Relaxed surfaces of ZnFe10Co (P4/mmm)

Miller indices refer to the conventional cell with roughly a = 2.9 Å, c = 17.1 Å. A slab's termination, or an adsorbate's site, needn't be the most stable one. Unless it was free, the lattice is the bulk crystal's, which may come from another functional.

A (001) slab (1 Co, 10 Fe and 1 Zn atoms, net moment 28.7 μB), relaxed in r2SCAN with the first 5 atoms held:
12
Lattice="2.8697 0 0 0 2.8697 0 0 0 29.7923" pbc="T T F"
Fe 1.435 1.435 12.74
Co 0 0 14.125
Fe 1.435 1.435 15.511
Fe 0 0 16.959
Fe 1.435 1.435 18.379
Fe 1.435 1.435 7.085
Fe 0 0 8.421
Fe 1.435 1.435 9.875
Fe 0 0 11.288
Fe 0 0 19.798
Fe 1.435 1.435 21.207
Zn 0 0 22.69
